Relaxed surfaces of Lu2W3O12 (Pbcn)

Miller indices refer to the conventional cell with roughly a = 13.8 Å, b = 10.0 Å, c = 10.1 Å. A slab's termination, or an adsorbate's site, needn't be the most stable one. Unless it was free, the lattice is the bulk crystal's, which may come from another functional.

A (100) slab with H added as an adsorbate (1 H, 8 Lu, 48 O and 12 W atoms, net moment 1 μB), relaxed in RPBE with the first 50 atoms held:
69
Lattice="10.0982 0 0 0 10.1736 0 0 0 29.1207" pbc="T T F"
O 8.296 4.72 6.389
O 1.803 9.807 6.389
O 8.676 2.097 7.565
O 0.769 4.171 7.643
O 1.423 7.184 7.565
O 9.329 9.258 7.643
W 9.064 3.874 7.687
W 1.034 8.961 7.687
Lu 7.711 0.322 8.338
Lu 2.387 5.408 8.338
O 5.845 1.587 8.527
O 4.253 6.673 8.527
O 3.791 3.693 8.553
O 6.308 8.779 8.553
O 8.407 4.497 9.261
O 1.691 9.584 9.261
W 4.775 2.58 9.564
W 5.323 7.667 9.564
O 8.235 0.494 10.411
O 1.863 5.581 10.411
O 3.689 1.507 10.505
O 6.41 6.594 10.505
O 5.797 3.527 10.698
O 4.301 8.614 10.698
Lu 7.566 4.83 11.25
Lu 2.532 9.917 11.25
O 0.675 0.944 11.783
O 9.423 6.031 11.783
W 9.002 1.176 11.899
W 1.096 6.263 11.899
O 8.6 2.919 11.995
O 1.498 8.006 11.995
O 3.326 0.304 13.294
O 8.375 0.304 13.327
O 1.723 5.391 13.327
O 6.773 5.391 13.294
O 3.551 2.919 14.625
O 6.547 8.006 14.625
W 3.953 1.176 14.722
W 6.145 6.263 14.722
O 5.724 0.944 14.838
O 4.374 6.031 14.838
Lu 2.517 4.83 15.371
Lu 7.581 9.917 15.371
O 0.748 3.527 15.923
O 9.35 8.614 15.923
O 8.738 1.507 16.116
O 1.36 6.594 16.116
O 3.186 0.494 16.21
O 6.912 5.581 16.21
W 9.822 2.58 17.057
W 0.277 7.669 17.057
O 3.334 4.497 17.391
O 6.742 9.589 17.362
O 0.782 1.578 18.093
O 8.837 3.694 18.071
O 9.314 6.673 18.103
O 1.256 8.772 18.075
Lu 2.671 0.326 18.289
Lu 7.46 5.424 18.274
W 4.076 3.844 18.901
W 6.085 8.963 18.934
O 5.847 4.204 19.039
O 4.278 9.219 18.971
O 3.593 2.056 19.075
O 6.497 7.191 19.068
O 6.829 9.824 20.238
O 3.164 4.212 20.554
H 2.884 3.412 21.049

A (100) slab with H added as an adsorbate (1 H, 8 Lu, 48 O and 12 W atoms, net moment 1 μB), relaxed in RPBE with the first 50 atoms held:
69
Lattice="10.0982 0 0 0 10.1736 0 0 0 29.1207" pbc="T T F"
O 8.296 4.72 6.389
O 1.803 9.807 6.389
O 8.676 2.097 7.565
O 0.769 4.171 7.643
O 1.423 7.184 7.565
O 9.329 9.258 7.643
W 9.064 3.874 7.687
W 1.034 8.961 7.687
Lu 7.711 0.322 8.338
Lu 2.387 5.408 8.338
O 5.845 1.587 8.527
O 4.253 6.673 8.527
O 3.791 3.693 8.553
O 6.308 8.779 8.553
O 8.407 4.497 9.261
O 1.691 9.584 9.261
W 4.775 2.58 9.564
W 5.323 7.667 9.564
O 8.235 0.494 10.411
O 1.863 5.581 10.411
O 3.689 1.507 10.505
O 6.41 6.594 10.505
O 5.797 3.527 10.698
O 4.301 8.614 10.698
Lu 7.566 4.83 11.25
Lu 2.532 9.917 11.25
O 0.675 0.944 11.783
O 9.423 6.031 11.783
W 9.002 1.176 11.899
W 1.096 6.263 11.899
O 8.6 2.919 11.995
O 1.498 8.006 11.995
O 3.326 0.304 13.294
O 8.375 0.304 13.327
O 1.723 5.391 13.327
O 6.773 5.391 13.294
O 3.551 2.919 14.625
O 6.547 8.006 14.625
W 3.953 1.176 14.722
W 6.145 6.263 14.722
O 5.724 0.944 14.838
O 4.374 6.031 14.838
Lu 2.517 4.83 15.371
Lu 7.581 9.917 15.371
O 0.748 3.527 15.923
O 9.35 8.614 15.923
O 8.738 1.507 16.116
O 1.36 6.594 16.116
O 3.186 0.494 16.21
O 6.912 5.581 16.21
W 9.812 2.59 17.057
W 0.267 7.665 17.055
O 3.372 4.501 17.362
O 6.825 9.587 17.372
O 0.782 1.609 18.113
O 8.81 3.704 18.051
O 9.295 6.676 18.101
O 1.243 8.786 18.063
Lu 2.641 0.32 18.277
Lu 7.412 5.45 18.279
W 4.02 3.871 18.934
W 6.002 9.001 18.891
O 3.669 2.084 19.036
O 5.823 4.169 19.019
O 6.395 7.217 18.983
O 4.189 9.229 19.066
H 6.466 1.067 19.969
O 6.671 0.123 20.135
O 3.224 4.682 20.239

A (100) slab (8 Lu, 48 O and 12 W atoms), relaxed in RPBE with the first 50 atoms held:
68
Lattice="10.0982 0 0 0 10.1736 0 0 0 29.1207" pbc="T T F"
O 8.296 4.72 6.389
O 1.803 9.807 6.389
O 8.676 2.097 7.565
O 0.769 4.171 7.643
O 1.423 7.184 7.565
O 9.329 9.258 7.643
W 9.064 3.874 7.687
W 1.034 8.961 7.687
Lu 7.711 0.322 8.338
Lu 2.387 5.408 8.338
O 5.845 1.587 8.527
O 4.253 6.673 8.527
O 3.791 3.693 8.553
O 6.308 8.779 8.553
O 8.407 4.497 9.261
O 1.691 9.584 9.261
W 4.775 2.58 9.564
W 5.323 7.667 9.564
O 8.235 0.494 10.411
O 1.863 5.581 10.411
O 3.689 1.507 10.505
O 6.41 6.594 10.505
O 5.797 3.527 10.698
O 4.301 8.614 10.698
Lu 7.566 4.83 11.25
Lu 2.532 9.917 11.25
O 0.675 0.944 11.783
O 9.423 6.031 11.783
W 9.002 1.176 11.899
W 1.096 6.263 11.899
O 8.6 2.919 11.995
O 1.498 8.006 11.995
O 3.326 0.304 13.294
O 8.375 0.304 13.327
O 1.723 5.391 13.327
O 6.773 5.391 13.294
O 3.551 2.919 14.625
O 6.547 8.006 14.625
W 3.953 1.176 14.722
W 6.145 6.263 14.722
O 5.724 0.944 14.838
O 4.374 6.031 14.838
Lu 2.517 4.83 15.371
Lu 7.581 9.917 15.371
O 0.748 3.527 15.923
O 9.35 8.614 15.923
O 8.738 1.507 16.116
O 1.36 6.594 16.116
O 3.186 0.494 16.21
O 6.912 5.581 16.21
W 9.824 2.58 17.057
W 0.275 7.667 17.057
O 3.357 4.498 17.358
O 6.74 9.591 17.359
O 0.797 1.589 18.095
O 8.837 3.692 18.066
O 9.303 6.674 18.094
O 1.261 8.779 18.068
Lu 2.663 0.319 18.281
Lu 7.435 5.408 18.282
W 4.014 3.871 18.93
W 6.084 8.963 18.93
O 3.636 2.092 19.046
O 5.816 4.176 18.98
O 6.476 7.187 19.05
O 4.28 9.254 18.975
O 3.238 4.707 20.23
O 6.849 9.808 20.23

A (100) slab with CO added as an adsorbate (1 C, 8 Lu, 49 O and 12 W atoms), relaxed in r2SCAN with the first 20 atoms held:
70
Lattice="9.9134 0 0 0 10.0153 0 0 0 28.715" pbc="T T F"
O 8.133 4.68 6.345
O 1.787 9.685 6.344
O 8.524 2.041 7.394
O 1.38 7.05 7.401
O 0.773 4.079 7.536
O 9.14 9.096 7.53
W 8.902 3.793 7.587
W 1.009 8.805 7.587
Lu 7.564 0.325 8.204
Lu 2.345 5.334 8.204
O 5.754 1.582 8.39
O 4.153 6.595 8.38
O 3.728 3.665 8.505
O 6.183 8.67 8.501
O 8.264 4.35 9.173
O 1.642 9.365 9.174
W 4.702 2.526 9.46
W 5.204 7.534 9.454
O 8.11 0.576 10.226
O 1.801 5.58 10.226
O 3.634 1.432 10.361
O 6.269 6.436 10.351
O 5.717 3.421 10.613
O 4.19 8.429 10.608
Lu 7.428 4.734 11.114
Lu 2.481 9.741 11.124
O 0.707 0.97 11.615
O 9.196 5.984 11.602
W 8.869 1.2 11.721
W 1.036 6.202 11.719
O 8.483 2.922 11.888
O 1.43 7.921 11.893
O 3.266 0.258 13.122
O 8.237 0.289 13.098
O 1.653 5.277 13.093
O 6.629 5.293 13.103
O 3.503 2.901 14.318
O 6.37 7.93 14.304
W 3.893 1.178 14.498
W 5.983 6.208 14.469
O 5.649 0.956 14.606
O 4.231 5.973 14.559
Lu 2.466 4.722 15.07
Lu 7.429 9.743 15.076
O 0.747 3.428 15.601
O 9.139 8.419 15.57
O 1.316 6.434 15.829
O 8.586 1.428 15.853
O 3.139 0.57 15.996
O 6.727 5.59 15.976
W 0.246 7.529 16.722
W 9.647 2.528 16.75
O 3.322 4.369 17.016
O 6.62 9.354 17.033
O 8.665 3.661 17.707
O 1.22 8.663 17.68
O 0.788 1.594 17.825
O 9.114 6.586 17.801
Lu 7.301 5.34 17.985
Lu 2.582 0.318 18.056
W 3.945 3.81 18.606
W 5.978 8.806 18.619
O 5.726 4.104 18.681
O 4.193 9.079 18.666
O 3.587 2.054 18.795
O 6.363 7.057 18.826
O 3.155 4.684 19.848
O 6.736 9.705 19.865
C 1.801 0.081 20.556
O 1.547 10.002 21.643

A (100) slab with CO added as an adsorbate (1 C, 8 Lu, 49 O and 12 W atoms), relaxed in r2SCAN with the first 20 atoms held:
70
Lattice="9.9134 0 0 0 10.0153 0 0 0 28.715" pbc="T T F"
O 8.133 4.68 6.345
O 1.787 9.685 6.344
O 8.524 2.041 7.394
O 1.38 7.05 7.401
O 0.773 4.079 7.536
O 9.14 9.096 7.53
W 8.902 3.793 7.587
W 1.009 8.805 7.587
Lu 7.564 0.325 8.204
Lu 2.345 5.334 8.204
O 5.754 1.582 8.39
O 4.153 6.595 8.38
O 3.728 3.665 8.505
O 6.183 8.67 8.501
O 8.264 4.35 9.173
O 1.642 9.365 9.174
W 4.702 2.526 9.46
W 5.204 7.534 9.454
O 8.11 0.576 10.226
O 1.801 5.58 10.226
O 3.634 1.432 10.359
O 6.27 6.437 10.35
O 5.718 3.42 10.613
O 4.19 8.429 10.608
Lu 7.427 4.735 11.115
Lu 2.481 9.741 11.124
O 0.706 0.968 11.615
O 9.198 5.981 11.605
W 8.868 1.199 11.722
W 1.037 6.202 11.72
O 8.483 2.922 11.889
O 1.43 7.922 11.892
O 3.265 0.263 13.121
O 8.235 0.289 13.098
O 1.658 5.279 13.094
O 6.628 5.294 13.101
O 3.504 2.901 14.325
O 6.374 7.929 14.308
W 3.89 1.178 14.501
W 5.987 6.207 14.471
O 5.645 0.953 14.61
O 4.235 5.974 14.566
Lu 2.469 4.725 15.073
Lu 7.43 9.745 15.078
O 0.749 3.433 15.603
O 9.142 8.425 15.571
O 1.317 6.439 15.823
O 8.588 1.43 15.851
O 3.133 0.567 15.996
O 6.735 5.585 15.974
W 0.248 7.532 16.72
W 9.65 2.529 16.75
O 3.317 4.383 17.024
O 6.624 9.358 17.037
O 8.667 3.659 17.71
O 1.224 8.663 17.68
O 0.79 1.594 17.823
O 9.116 6.586 17.797
Lu 7.304 5.34 17.985
Lu 2.591 0.315 18.059
W 3.945 3.816 18.609
W 5.988 8.81 18.625
O 5.726 4.111 18.683
O 4.204 9.089 18.679
O 3.589 2.06 18.786
O 6.368 7.059 18.826
O 3.156 4.68 19.859
O 6.757 9.702 19.868
C 1.759 0.109 20.552
O 1.447 0.046 21.626

A (100) slab with H2O added as an adsorbate (2 H, 8 Lu, 49 O and 12 W atoms), relaxed in r2SCAN with the first 20 atoms held:
71
Lattice="9.9134 0 0 0 10.0153 0 0 0 28.715" pbc="T T F"
O 8.133 4.68 6.345
O 1.787 9.685 6.344
O 8.524 2.041 7.394
O 1.38 7.05 7.401
O 0.773 4.079 7.536
O 9.14 9.096 7.53
W 8.902 3.793 7.587
W 1.009 8.805 7.587
Lu 7.564 0.325 8.204
Lu 2.345 5.334 8.204
O 5.754 1.582 8.39
O 4.153 6.595 8.38
O 3.728 3.665 8.505
O 6.183 8.67 8.501
O 8.264 4.35 9.173
O 1.642 9.365 9.174
W 4.702 2.526 9.46
W 5.204 7.534 9.454
O 8.11 0.576 10.226
O 1.801 5.58 10.226
O 3.603 1.432 10.313
O 6.27 6.434 10.351
O 5.714 3.41 10.631
O 4.184 8.426 10.603
Lu 7.43 4.733 11.112
Lu 2.474 9.739 11.118
O 9.21 5.976 11.61
O 0.66 0.888 11.706
W 1.051 6.186 11.732
W 8.825 1.178 11.754
O 8.493 2.914 11.884
O 1.461 7.901 11.918
O 3.441 0.375 12.974
O 8.105 0.325 13.131
O 1.666 5.239 13.096
O 6.667 5.325 13.105
O 3.42 2.807 14.542
W 5.993 6.157 14.509
O 6.347 7.892 14.456
W 3.797 1.064 14.557
O 4.246 5.885 14.561
O 5.521 0.788 14.903
Lu 2.448 4.715 15.095
Lu 7.416 9.736 15.158
O 9.109 8.347 15.486
O 2.729 0.202 15.69
O 0.669 3.515 15.653
O 1.38 6.498 15.786
O 8.687 1.357 15.913
O 6.72 5.459 15.991
W 0.206 7.487 16.664
W 9.712 2.493 16.811
O 3.209 4.47 17.127
O 6.891 9.316 17.237
O 4.092 1.74 17.55
O 9.105 6.439 17.674
O 1.046 8.636 17.726
O 0.985 1.621 17.805
O 8.685 3.523 17.84
Lu 2.608 0.106 17.855
O 4.148 8.589 17.906
Lu 7.324 5.221 17.987
W 4.054 3.378 18.267
W 5.836 8.613 18.502
O 5.727 3.954 18.582
O 6.403 6.941 18.874
O 3.19 3.235 19.764
O 5.819 9.603 19.924
O 3.158 0.508 20.053
H 3.125 1.473 20.243
H 4.076 0.226 20.256

A (100) slab with H2O added as an adsorbate (2 H, 8 Lu, 49 O and 12 W atoms), relaxed in r2SCAN with the first 20 atoms held:
71
Lattice="9.9134 0 0 0 10.0153 0 0 0 28.715" pbc="T T F"
O 8.133 4.68 6.345
O 1.787 9.685 6.344
O 8.524 2.041 7.394
O 1.38 7.05 7.401
O 0.773 4.079 7.536
O 9.14 9.096 7.53
W 8.902 3.793 7.587
W 1.009 8.805 7.587
Lu 7.564 0.325 8.204
Lu 2.345 5.334 8.204
O 5.754 1.582 8.39
O 4.153 6.595 8.38
O 3.728 3.665 8.505
O 6.183 8.67 8.501
O 8.264 4.35 9.173
O 1.642 9.365 9.174
W 4.702 2.526 9.46
W 5.204 7.534 9.454
O 8.11 0.576 10.226
O 1.801 5.58 10.226
O 6.271 6.436 10.349
O 3.634 1.433 10.36
O 5.718 3.42 10.613
O 4.19 8.428 10.608
Lu 7.428 4.734 11.114
Lu 2.481 9.742 11.127
O 0.705 0.967 11.619
O 9.198 5.98 11.606
W 8.866 1.197 11.723
W 1.037 6.202 11.72
O 8.479 2.919 11.892
O 1.429 7.922 11.892
O 3.264 0.258 13.127
O 8.229 0.282 13.094
O 1.659 5.281 13.094
O 6.621 5.299 13.095
O 3.508 2.898 14.331
O 6.366 7.926 14.327
W 3.884 1.171 14.512
W 5.979 6.202 14.471
O 5.638 0.933 14.641
O 4.227 5.97 14.568
Lu 2.466 4.719 15.071
Lu 7.437 9.739 15.079
O 9.16 8.417 15.544
O 0.71 3.474 15.569
O 8.583 1.442 15.817
O 1.349 6.451 15.835
O 3.113 0.574 16.002
O 6.722 5.567 15.971
W 9.639 2.544 16.719
W 0.247 7.526 16.712
O 3.279 4.33 17.037
O 6.731 9.354 17.078
O 8.653 3.643 17.713
O 1.185 8.654 17.712
O 0.804 1.612 17.764
O 9.106 6.56 17.762
Lu 7.295 5.32 17.976
Lu 2.56 0.297 18.082
O 4.203 9.007 18.517
W 3.928 3.791 18.622
W 5.987 8.783 18.61
O 5.706 4.096 18.673
O 3.586 2.035 18.845
O 6.389 7.04 18.848
O 3.154 4.673 19.874
O 6.607 9.694 19.923
O 2.056 0.102 20.365
H 2.097 9.257 20.795
H 2.593 0.705 20.891
